Relaxed structures from a DFT study of the reaction O-Ta(NtBu)(NEt2)2* + H2O → O-Ta(NtBu)(NEt2)(OH)* + HNEt2 (co-reactant's ligand exchange; following O-H* + Ta(NtBu)(NEt2)3 → O-Ta(NtBu)(NEt2)2* + HNEt2; the grafted Ta is bonded to two O of the surface) on amorphous InGaZnO4 with 6.9 OH per nm²

They can include metastable forms and reference structures, such as a clean host or a free molecule. Learned potentials proposed many of the starting structures, and made any amorphous part.

A slab (C8Ga12H33In12N2O56TaZn12), relaxed in r2SCAN+rVV10 with the first 49 atoms held:
136
Lattice="10.829 0 0 0.3179 10.7511 0 0 0 30" pbc="T T F"
H 6.159 1.301 6.038
H 9.985 6.903 6
O 6.706 1.677 6.732
H 1.832 8.44 6.737
O 10.09 6.826 6.95
O 8.868 9.608 7.05
H 6.772 5.285 7.134
O 2.513 8.651 7.381
H 3.297 10.146 7.561
Zn 3.717 7.121 7.902
Zn 6.086 3.032 8.03
O 6.423 4.947 7.963
O 2.601 5.678 8.016
In 7.698 0.346 8.124
Zn 0.766 6.134 8.088
Ga 9.493 8.29 8.071
O 3.888 10.652 8.162
O 5.386 7.717 8.442
O 4.489 2.702 9.114
O 0.259 7.92 9.051
O 1.716 3.176 9.243
Zn 1.709 9.127 9.236
Ga 4.83 9.322 9.173
O 7.258 2.042 9.269
In 2.622 1.39 9.402
H 9.552 5.044 9.396
O 10.501 5.272 9.447
O 8.415 7.617 9.45
O 6.345 10.305 9.376
In 3.377 4.463 9.578
In 6.727 6.307 9.645
O 9.246 10.39 9.787
O 0.994 0.127 9.881
O 3.435 8.628 10.243
In 5.629 1.426 10.6
O 8.09 4.944 10.619
O 4.987 5.459 10.582
Ga 10.218 0.599 10.681
O 9.913 2.411 10.734
Zn 8.079 2.971 10.749
In 10.23 7.105 10.838
In 7.68 9.351 10.783
In 0.573 3.853 10.89
O 3.678 0.929 11.12
O 2.184 5.177 11.183
Zn 4.381 7.154 11.381
O 6.286 7.765 11.385
O 6.467 2.804 11.964
Zn 2.419 8.978 11.968
O 0.565 8.499 11.884
O 6.597 0.09 11.954
O 1.521 2.351 12.136
O 10.376 5.547 12.198
Zn 5.721 4.567 12.281
O 8.768 8.335 12.416
O 9.971 0.357 12.524
Ga 8.668 4.982 12.453
Ga 2.85 1.196 12.868
O 3.282 7.335 12.898
Ga 7.132 7.591 13.11
Ga 10.264 9.351 13.059
O 8.902 3.357 13.313
In 2.461 5.385 13.267
O 7.196 5.747 13.27
O 2.92 10.14 13.337
In 10.725 2.204 13.456
In 6.47 1.216 13.604
O 4.374 4.584 13.679
O 4.383 1.623 13.889
O 5.929 8.612 14.06
Zn 4.042 8.682 14.137
O 0.974 4.2 14.37
O 1.548 1.361 14.536
Ga 4.667 3.188 14.825
O 10.716 9.481 14.834
O 6.527 2.828 15.017
O 7.742 10.721 15.017
Ga 8.332 3.244 15.107
Zn 1.759 10.253 15.187
H 5.291 5.898 15.276
O 8.101 7.718 15.256
O 9.719 2.025 15.448
O 2.398 6.177 15.359
Ga 6.912 9.189 15.525
H 2.547 7.116 15.616
Zn 9.218 0.219 15.764
Ga 0.779 5.394 15.765
O 2.98 8.797 15.781
O 8.685 4.758 16.008
O 5.709 5.93 16.15
Ga 7.5 6.155 16.071
Zn 9.9 8.187 16.111
In 1.284 2.468 16.23
O 3.446 3.218 16.252
H 3.51 9.051 16.547
H 3.501 4.076 16.697
O 10.55 6.544 16.664
O 1.229 0.534 17.026
H 5.649 8.188 17.144
O 5.961 9.099 17.058
O 0.566 4.131 17.172
O 9.59 9.744 17.267
H 7.858 1.597 17.378
H 0.632 0.26 17.729
H 6.56 2.697 17.847
O 8.091 6.418 17.89
H 8.863 9.738 17.896
Ta 9.711 5 18.013
C 7.249 1.936 18.221
H 6.664 1.084 18.577
H 7.424 6.358 18.579
H 0.555 7.441 18.614
N 8.9 3.616 18.8
H 9.741 1.085 18.983
C 8.149 2.511 19.319
N 10.519 5.823 19.626
C 0.305 7.154 19.636
H 9.287 8.262 19.688
C 9.12 1.432 19.813
H 6.581 3.765 20.137
H 8.581 0.573 20.221
H 1.063 3.532 20.237
H 1.251 7.111 20.193
C 10.221 8.211 20.25
H 10.694 9.195 20.221
C 7.268 2.989 20.482
H 9.774 1.834 20.589
H 1.982 4.926 20.815
H 6.678 2.162 20.884
C 10.653 5.156 20.924
C 1.094 4.316 20.996
H 9.785 4.515 21.079
H 7.878 3.401 21.286
H 9.978 7.981 21.289
H 10.657 5.903 21.727
H 1.2 3.848 21.978

A slab (C8Ga12H33In12N2O56TaZn12), relaxed in r2SCAN+rVV10 with the first 49 atoms held:
136
Lattice="10.829 0 0 0.3179 10.7511 0 0 0 30" pbc="T T F"
H 6.159 1.301 6.038
H 9.985 6.903 6
O 6.706 1.677 6.732
H 1.832 8.44 6.737
O 10.09 6.826 6.95
O 8.868 9.608 7.05
H 6.772 5.285 7.134
O 2.513 8.651 7.381
H 3.297 10.146 7.561
Zn 3.717 7.121 7.902
Zn 6.086 3.032 8.03
O 6.423 4.947 7.963
O 2.601 5.678 8.016
In 7.698 0.346 8.124
Zn 0.766 6.134 8.088
Ga 9.493 8.29 8.071
O 3.888 10.652 8.162
O 5.386 7.717 8.442
O 4.489 2.702 9.114
O 0.259 7.92 9.051
O 1.716 3.176 9.243
Zn 1.709 9.127 9.236
Ga 4.83 9.322 9.173
O 7.258 2.042 9.269
In 2.622 1.39 9.402
H 9.552 5.044 9.396
O 10.501 5.272 9.447
O 8.415 7.617 9.45
O 6.345 10.305 9.376
In 3.377 4.463 9.578
In 6.727 6.307 9.645
O 9.246 10.39 9.787
O 0.994 0.127 9.881
O 3.435 8.628 10.243
In 5.629 1.426 10.6
O 8.09 4.944 10.619
O 4.987 5.459 10.582
Ga 10.218 0.599 10.681
O 9.913 2.411 10.734
Zn 8.079 2.971 10.749
In 10.23 7.105 10.838
In 7.68 9.351 10.783
In 0.573 3.853 10.89
O 3.678 0.929 11.12
O 2.184 5.177 11.183
Zn 4.381 7.154 11.381
O 6.286 7.765 11.385
O 6.467 2.804 11.964
Zn 2.419 8.978 11.968
O 0.566 8.5 11.883
O 6.604 0.095 11.954
O 1.52 2.347 12.137
O 10.374 5.547 12.2
Zn 5.72 4.567 12.283
O 8.772 8.336 12.406
O 9.969 0.36 12.522
Ga 8.666 4.982 12.453
Ga 2.849 1.194 12.867
O 3.28 7.332 12.898
Ga 7.137 7.597 13.116
Ga 10.263 9.355 13.053
O 8.898 3.352 13.309
In 2.464 5.38 13.264
O 7.192 5.747 13.269
O 2.915 10.141 13.337
In 10.723 2.199 13.455
In 6.469 1.222 13.604
O 4.376 4.582 13.685
O 4.382 1.625 13.889
O 5.917 8.631 14.042
Zn 4.033 8.68 14.14
O 0.972 4.186 14.36
O 1.544 1.358 14.542
Ga 4.66 3.185 14.834
O 10.706 9.493 14.828
O 6.524 2.828 15.037
O 7.728 10.735 15.031
Ga 8.333 3.246 15.103
O 8.088 7.725 15.193
Zn 1.748 10.25 15.185
H 5.276 5.886 15.257
O 2.394 6.162 15.357
O 9.712 2.023 15.452
Ga 6.899 9.194 15.511
H 2.534 7.104 15.61
Ga 0.769 5.38 15.746
Zn 9.198 0.225 15.798
O 2.96 8.788 15.777
O 8.686 4.777 15.976
Ga 7.493 6.164 16.024
O 5.702 5.949 16.126
Zn 9.889 8.181 16.066
In 1.264 2.463 16.233
O 3.434 3.208 16.257
O 10.553 6.55 16.63
H 3.483 9.027 16.553
H 3.506 4.05 16.728
O 1.195 0.53 17.031
H 5.645 8.158 17.113
O 5.964 9.069 17.051
O 0.533 4.128 17.165
O 9.555 9.699 17.263
H 7.398 1.876 17.354
H 0.608 0.26 17.744
O 8.105 6.496 17.823
H 8.796 9.654 17.853
Ta 9.701 5.052 17.989
H 6.165 3.909 18.139
H 2.107 6.414 18.267
H 8.695 1.18 18.362
C 7.698 1.625 18.376
H 7.437 6.437 18.512
H 10.918 7.786 18.704
H 6.983 0.886 18.75
N 8.74 3.775 18.794
C 6.358 3.587 19.166
C 1.965 6.886 19.242
C 7.718 2.88 19.255
H 2.53 7.822 19.253
H 5.549 2.921 19.476
C 0.484 7.145 19.495
N 10.529 5.905 19.573
H 6.344 4.466 19.816
H 2.384 6.224 20.002
H 0.363 7.7 20.433
C 8.003 2.475 20.706
H 8.972 1.975 20.775
H 10.254 4.353 20.943
C 10.397 5.433 20.952
H 7.233 1.793 21.075
H 8.296 5.845 21.181
H 8.024 3.355 21.351
H 0.505 5.631 21.49
C 9.235 6.096 21.681
H 9.336 7.183 21.69
H 9.174 5.753 22.717

A slab (C8Ga12H33In12N2O56TaZn12), relaxed in r2SCAN+rVV10 with the first 49 atoms held:
136
Lattice="10.829 0 0 0.3179 10.7511 0 0 0 30" pbc="T T F"
H 6.159 1.301 6.038
H 9.985 6.903 6
O 6.706 1.677 6.732
H 1.832 8.44 6.737
O 10.09 6.826 6.95
O 8.868 9.608 7.05
H 6.772 5.285 7.134
O 2.513 8.651 7.381
H 3.297 10.146 7.561
Zn 3.717 7.121 7.902
Zn 6.086 3.032 8.03
O 6.423 4.947 7.963
O 2.601 5.678 8.016
In 7.698 0.346 8.124
Zn 0.766 6.134 8.088
Ga 9.493 8.29 8.071
O 3.888 10.652 8.162
O 5.386 7.717 8.442
O 4.489 2.702 9.114
O 0.259 7.92 9.051
O 1.716 3.176 9.243
Zn 1.709 9.127 9.236
Ga 4.83 9.322 9.173
O 7.258 2.042 9.269
In 2.622 1.39 9.402
H 9.552 5.044 9.396
O 10.501 5.272 9.447
O 8.415 7.617 9.45
O 6.345 10.305 9.376
In 3.377 4.463 9.578
In 6.727 6.307 9.645
O 9.246 10.39 9.787
O 0.994 0.127 9.881
O 3.435 8.628 10.243
In 5.629 1.426 10.6
O 8.09 4.944 10.619
O 4.987 5.459 10.582
Ga 10.218 0.599 10.681
O 9.913 2.411 10.734
Zn 8.079 2.971 10.749
In 10.23 7.105 10.838
In 7.68 9.351 10.783
In 0.573 3.853 10.89
O 3.678 0.929 11.12
O 2.184 5.177 11.183
Zn 4.381 7.154 11.381
O 6.286 7.765 11.385
O 6.467 2.804 11.964
Zn 2.419 8.978 11.968
O 0.556 8.513 11.877
O 6.57 0.069 11.971
O 1.537 2.341 12.109
O 10.387 5.539 12.204
Zn 5.672 4.563 12.297
Ga 8.671 4.977 12.434
O 9.97 0.335 12.527
O 8.757 8.321 12.467
Ga 2.885 1.197 12.882
O 3.318 7.329 12.903
Ga 7.099 7.56 13.063
Ga 10.282 9.33 13.106
O 8.909 3.315 13.219
O 7.195 5.733 13.24
In 2.342 5.429 13.258
O 3.017 10.121 13.33
In 10.755 2.171 13.441
In 6.519 1.248 13.6
O 4.305 4.643 13.705
O 4.436 1.683 13.886
O 5.978 8.433 14.205
Zn 4.069 8.641 14.172
O 0.949 4.071 14.434
O 1.612 1.351 14.499
O 1.257 6.639 14.663
Ga 4.736 3.254 14.819
O 10.742 9.541 14.877
O 6.604 2.88 15.021
Ga 8.397 3.334 15.023
O 7.771 10.734 15.003
H 1.761 7.306 15.175
Zn 1.828 10.299 15.231
O 9.734 2.088 15.435
H 5.722 5.888 15.382
O 9.051 4.947 15.629
Ga 0.199 5.37 15.59
Ga 6.928 9.219 15.594
Zn 9.232 0.275 15.735
O 8.22 7.882 15.701
O 2.868 8.692 15.73
In 1.387 2.588 16.144
O 6.107 5.643 16.233
O 3.551 3.215 16.277
Ga 7.831 6.203 16.302
Zn 10.091 8.335 16.329
H 3.375 8.776 16.547
H 3.698 3.948 16.887
O 10.568 6.635 16.949
O 1.34 0.671 17.027
O 5.749 9.423 16.952
O 0.665 4.252 17.143
H 5.686 10.343 17.226
O 9.871 9.998 17.377
H 0.603 0.419 17.598
H 8.33 1.87 17.66
H 7.058 3.007 18.133
H 2.557 6.134 18.091
O 8.306 6.095 18.148
H 9.206 10.006 18.071
Ta 10.205 5.138 18.385
C 7.699 2.196 18.491
H 7.613 5.687 18.677
H 7.057 1.361 18.791
H 0.857 7.742 18.865
H 3.352 7.459 18.955
C 2.672 6.611 19.068
N 9.427 3.74 19.207
H 10.099 1.153 19.313
C 1.313 7.062 19.589
C 8.588 2.668 19.651
H 3.136 5.892 19.748
N 0.402 5.93 19.851
C 9.465 1.504 20.129
H 8.854 0.668 20.483
H 7.07 3.982 20.487
H 1.435 7.628 20.519
C 7.709 3.156 20.811
H 10.112 1.828 20.946
H 7.065 2.355 21.183
C 0.459 5.465 21.238
H 0.183 4.411 21.258
H 8.334 3.512 21.631
H 1.494 5.54 21.599
H 9.326 6.132 21.82
C 10.36 6.259 22.147
H 10.594 7.326 22.122
H 10.441 5.919 23.182

A slab (C8Ga12H33In12N2O56TaZn12), relaxed in r2SCAN+rVV10 with the first 49 atoms held:
136
Lattice="10.829 0 0 0.3179 10.7511 0 0 0 30" pbc="T T F"
H 6.159 1.301 6.038
H 9.985 6.903 6
O 6.706 1.677 6.732
H 1.832 8.44 6.737
O 10.09 6.826 6.95
O 8.868 9.608 7.05
H 6.772 5.285 7.134
O 2.513 8.651 7.381
H 3.297 10.146 7.561
Zn 3.717 7.121 7.902
Zn 6.086 3.032 8.03
O 6.423 4.947 7.963
O 2.601 5.678 8.016
In 7.698 0.346 8.124
Zn 0.766 6.134 8.088
Ga 9.493 8.29 8.071
O 3.888 10.652 8.162
O 5.386 7.717 8.442
O 4.489 2.702 9.114
O 0.259 7.92 9.051
O 1.716 3.176 9.243
Zn 1.709 9.127 9.236
Ga 4.83 9.322 9.173
O 7.258 2.042 9.269
In 2.622 1.39 9.402
H 9.552 5.044 9.396
O 10.501 5.272 9.447
O 8.415 7.617 9.45
O 6.345 10.305 9.376
In 3.377 4.463 9.578
In 6.727 6.307 9.645
O 9.246 10.39 9.787
O 0.994 0.127 9.881
O 3.435 8.628 10.243
In 5.629 1.426 10.6
O 8.09 4.944 10.619
O 4.987 5.459 10.582
Ga 10.218 0.599 10.681
O 9.913 2.411 10.734
Zn 8.079 2.971 10.749
In 10.23 7.105 10.838
In 7.68 9.351 10.783
In 0.573 3.853 10.89
O 3.678 0.929 11.12
O 2.184 5.177 11.183
Zn 4.381 7.154 11.381
O 6.286 7.765 11.385
O 6.467 2.804 11.964
Zn 2.419 8.978 11.968
O 0.551 8.52 11.879
O 6.564 0.061 11.977
O 1.535 2.346 12.114
O 10.394 5.541 12.202
Zn 5.671 4.561 12.288
Ga 8.676 4.984 12.428
O 9.964 0.336 12.528
O 8.751 8.315 12.49
Ga 2.888 1.197 12.881
O 3.325 7.335 12.908
Ga 7.088 7.539 13.054
Ga 10.281 9.333 13.115
O 8.919 3.317 13.197
O 7.18 5.715 13.212
In 2.333 5.439 13.259
O 3.037 10.118 13.326
In 10.752 2.17 13.446
In 6.524 1.231 13.612
O 4.289 4.636 13.682
O 4.44 1.676 13.893
Zn 4.088 8.641 14.182
O 6.007 8.364 14.26
O 1.613 1.352 14.49
O 0.962 4.08 14.469
O 1.207 6.659 14.626
Ga 4.747 3.263 14.795
O 10.73 9.57 14.887
O 6.615 2.89 14.994
Ga 8.402 3.391 14.993
O 7.757 10.701 15.03
H 1.715 7.315 15.145
Zn 1.837 10.312 15.239
O 9.714 2.124 15.438
O 9.065 5.029 15.525
H 5.925 5.955 15.477
Ga 10.984 5.401 15.59
Zn 9.209 0.314 15.748
O 2.868 8.706 15.733
Ga 6.91 9.192 15.659
In 1.434 2.623 16.123
O 8.192 7.923 16.066
O 3.587 3.234 16.277
O 6.237 5.622 16.328
Zn 10.119 8.403 16.373
H 3.412 8.831 16.524
Ga 7.972 6.161 16.571
H 3.732 3.988 16.862
O 5.587 9.513 16.866
O 1.384 0.721 17.024
O 10.603 6.689 16.96
H 5.496 10.451 17.059
O 0.664 4.276 17.153
H 7.179 3.429 17.277
O 9.933 10.098 17.416
H 0.647 0.497 17.609
H 9.256 10.094 18.098
H 8.666 3.023 18.199
C 7.629 3.363 18.27
N 8.443 5.723 18.455
H 6.545 7.784 18.451
Ta 10.607 5.273 18.582
H 7.067 2.599 18.812
H 6.493 5.048 18.924
H 1.113 7.281 18.921
H 9.069 7.683 18.878
C 7.522 4.688 19.001
C 8.373 6.954 19.307
C 6.993 7.583 19.426
H 10.121 1.425 19.458
O 0.877 6.555 19.511
H 1.033 1.71 19.617
N 10.541 4.027 19.867
H 7.079 8.538 19.948
H 6.307 6.961 19.999
H 7.764 4.559 20.06
C 0.091 1.66 20.167
H 8.75 6.698 20.307
H 0.16 0.847 20.894
C 10.638 3 20.86
H 8.505 2.612 21.013
H 1.9 3.415 21.245
C 9.335 2.899 21.661
C 0.967 3.345 21.806
H 9.101 3.859 22.125
H 0.786 4.309 22.284
H 9.428 2.149 22.45
H 1.078 2.581 22.58
